Relaxed structures: Cmc21 Si2N2O(110) on Pmc21 AlInN2(010) [wurtzite (10-10)]

2 cells of Si2N2O(110) on 3 of AlInN2(010), with [1-10] along [001]; the film is strained by +2.9% and +1.7% in the plane and −1.6% along its normal. The learned potential PET-MAD placed the film on the substrate, for up to three pairs of terminations. DFT then relaxed up to 6 Å on each side of the interface, with the rest of the substrate held and the rest of the film rigid, and the same atoms of each slab alone.

The interface (24 Al, 24 In, 80 N, 16 O and 32 Si atoms), relaxed in r2SCAN+rVV10:
176
Lattice="0 5.3682 0 -9.8641 0 0 0 0 53.76" pbc="T T F"
N -6.577 3.134 7.211
N -3.288 3.134 7.211
N 0 3.134 7.211
In -6.578 5.17 7.37
In -3.29 5.17 7.37
In -0.002 5.17 7.37
Al -8.22 2.661 7.994
Al -4.932 2.661 7.994
Al -1.644 2.661 7.994
N -8.222 0.783 8.233
N -4.934 0.783 8.233
N -1.646 0.783 8.233
N -8.221 3.475 9.759
N -4.933 3.475 9.759
N -1.645 3.475 9.759
Al -8.22 5.346 9.974
Al -4.932 5.346 9.974
Al -1.644 5.346 9.974
N -6.577 0.509 10.789
N -3.289 0.509 10.789
N -0.001 0.509 10.789
In -6.577 2.694 10.854
In -3.289 2.694 10.854
In -0.001 2.694 10.854
In -6.576 5.364 12.884
In -3.288 5.364 12.884
In 0 5.364 12.884
N -6.576 3.183 12.964
N -3.288 3.183 12.964
N 0 3.183 12.964
Al -8.22 2.673 13.827
Al -4.932 2.673 13.827
Al -1.644 2.673 13.827
N -8.22 0.796 13.98
N -4.932 0.796 13.98
N -1.644 0.796 13.98
N -8.22 3.481 15.524
N -4.932 3.481 15.524
N -1.644 3.481 15.524
Al -8.22 5.357 15.676
Al -4.932 5.357 15.676
Al -1.644 5.357 15.676
N -6.576 0.499 16.54
N -3.288 0.499 16.54
N 0 0.499 16.54
In -6.576 2.68 16.619
In -3.288 2.68 16.619
In 0 2.68 16.619
In -6.576 5.364 18.646
In -3.288 5.364 18.646
In 0 5.364 18.646
N -6.576 3.183 18.726
N -3.288 3.183 18.726
N 0 3.183 18.726
Al -8.22 2.673 19.589
Al -4.932 2.673 19.589
Al -1.644 2.673 19.589
N -8.22 0.796 19.742
N -4.932 0.796 19.742
N -1.644 0.796 19.742
N -8.22 3.481 21.286
N -4.932 3.481 21.286
N -1.644 3.481 21.286
Al -8.22 5.357 21.438
Al -4.932 5.357 21.438
Al -1.644 5.357 21.438
N -6.576 0.499 22.302
N -3.288 0.499 22.302
N 0 0.499 22.302
In -6.576 2.68 22.381
In -3.288 2.68 22.381
In 0 2.68 22.381
In -3.278 0.029 24.362
In -6.661 5.351 24.426
N -9.821 3.181 24.523
N -6.615 3.175 24.487
N -3.289 3.227 24.461
In -9.761 5.367 24.456
N -4.983 0.827 25.338
N -1.592 0.837 25.347
Al -4.929 2.694 25.283
Al -1.663 2.706 25.311
Al -8.2 2.624 25.409
N -8.177 0.756 25.779
N -4.971 3.567 26.946
Al -4.814 0.091 27.024
N -1.678 3.599 27.003
Al -1.765 0.131 27.063
N -8.184 3.397 27.182
N -3.296 0.902 27.67
Al -8.184 5.24 27.657
N -0.22 0.515 28.029
In -6.462 2.554 28.045
In -0.105 2.652 28.002
N -6.274 0.405 28.227
In -3.34 2.914 28.175
N -3.844 4.543 29.649
Si -0.227 0.139 29.734
N -8.531 4.918 29.705
Si -5.359 5.35 29.713
O -0.582 1.693 30.28
O -5.331 1.508 30.379
N -6.157 4.118 30.703
N -1.17 4.296 30.672
Si -2.896 4.488 31.041
Si -7.789 4.472 31.134
Si -5.249 2.794 31.406
Si -0.383 2.888 31.409
N -8.565 3.043 31.757
N -3.59 3.08 31.813
O -3.023 0.417 32.036
O -7.895 0.341 32.21
Si -7.754 1.868 32.763
Si -2.821 1.869 32.753
N -6.079 2.307 32.847
N -1.148 2.312 32.844
N -8.538 1.934 34.298
N -3.607 1.899 34.291
Si -5.279 2.356 34.377
Si -0.346 2.359 34.381
O -5.475 3.882 34.922
O -0.543 3.882 34.922
N -6.056 1.198 35.426
N -1.124 1.198 35.426
Si -7.743 1.452 35.759
Si -2.811 1.452 35.759
Si -5.275 5.114 35.977
Si -0.343 5.114 35.977
N -8.521 0 36.312
N -3.589 0 36.312
O -7.941 2.684 36.814
O -3.009 2.684 36.814
Si -7.742 4.214 37.358
Si -2.81 4.214 37.358
N -6.066 4.634 37.442
N -1.133 4.634 37.442
N -8.533 4.327 38.889
N -3.601 4.327 38.889
Si -5.277 4.749 38.973
Si -0.345 4.749 38.973
O -5.475 0.911 39.517
O -0.543 0.911 39.517
N -6.056 3.595 40.022
N -1.124 3.595 40.022
Si -7.743 3.85 40.355
Si -2.811 3.85 40.355
Si -5.275 2.143 40.573
Si -0.343 2.143 40.573
N -8.521 2.397 40.907
N -3.589 2.397 40.907
O -7.941 5.082 41.409
O -3.009 5.082 41.409
Si -7.739 1.241 41.949
Si -2.807 1.241 41.949
N -6.062 1.645 42.031
N -1.13 1.645 42.031
N -8.526 1.353 43.484
N -3.594 1.353 43.484
Si -5.276 1.784 43.563
Si -0.344 1.784 43.563
O -5.445 3.342 44.025
O -0.513 3.342 44.025
N -6.055 0.638 44.632
N -1.123 0.638 44.632
Si -7.75 0.846 44.94
Si -2.818 0.846 44.94
Si -5.311 4.507 45.208
Si -0.379 4.507 45.208
N -8.537 4.758 45.477
N -3.605 4.758 45.477
O -8.104 2.051 46.03
O -3.172 2.051 46.03
Si -7.558 3.555 46.136
Si -2.626 3.555 46.136
N -6.067 3.938 46.579
N -1.135 3.938 46.579

The strained slab of Cmc21 Si2N2O(110) alone (32 N, 16 O and 32 Si atoms), relaxed in r2SCAN+rVV10:
80
Lattice="0 5.3682 0 -9.8641 0 0 0 0 30.24" pbc="T T F"
N -8.506 5.04 6.708
N -3.574 5.04 6.708
Si -5.07 0.047 7.137
Si -0.138 0.047 7.137
O -5.619 1.548 7.255
O -0.686 1.548 7.255
N -6.046 4.206 7.794
N -1.115 4.206 7.794
Si -7.754 4.464 8.075
Si -2.822 4.464 8.075
Si -5.26 2.755 8.343
Si -0.328 2.755 8.343
N -8.497 2.955 8.642
N -3.565 2.955 8.642
O -7.874 0.251 9.267
O -2.942 0.251 9.267
Si -7.717 1.814 9.719
Si -2.785 1.813 9.719
N -6.036 2.255 9.8
N -1.103 2.255 9.8
N -8.505 1.953 11.251
N -3.573 1.953 11.251
Si -5.248 2.365 11.337
Si -0.316 2.365 11.337
O -5.449 3.892 11.876
O -0.517 3.892 11.876
N -6.031 1.208 12.38
N -1.099 1.208 12.38
Si -7.717 1.462 12.713
Si -2.785 1.462 12.713
Si -5.249 5.124 12.931
Si -0.317 5.124 12.931
N -8.495 0.009 13.265
N -3.563 0.009 13.265
O -7.916 2.694 13.768
O -2.983 2.694 13.768
Si -7.717 4.223 14.312
Si -2.785 4.223 14.312
N -6.04 4.643 14.395
N -1.108 4.643 14.395
N -8.508 4.336 15.842
N -3.576 4.336 15.842
Si -5.252 4.758 15.927
Si -0.32 4.758 15.927
O -5.449 0.92 16.471
O -0.517 0.92 16.471
N -6.031 3.605 16.976
N -1.099 3.605 16.976
Si -7.717 3.859 17.308
Si -2.785 3.859 17.308
Si -5.249 2.152 17.527
Si -0.317 2.152 17.527
N -8.495 2.406 17.861
N -3.563 2.406 17.861
O -7.916 5.091 18.363
O -2.983 5.091 18.363
Si -7.713 1.25 18.903
Si -2.781 1.25 18.903
N -6.037 1.655 18.985
N -1.105 1.655 18.985
N -8.5 1.362 20.437
N -3.568 1.362 20.437
Si -5.25 1.793 20.517
Si -0.318 1.793 20.517
O -5.42 3.351 20.979
O -0.487 3.351 20.979
N -6.03 0.647 21.585
N -1.098 0.647 21.585
Si -7.725 0.855 21.894
Si -2.793 0.855 21.894
Si -5.285 4.516 22.162
Si -0.353 4.516 22.162
N -8.512 4.767 22.431
N -3.579 4.767 22.431
O -8.079 2.06 22.984
O -3.147 2.06 22.984
Si -7.533 3.564 23.089
Si -2.601 3.564 23.089
N -6.041 3.947 23.532
N -1.109 3.947 23.532
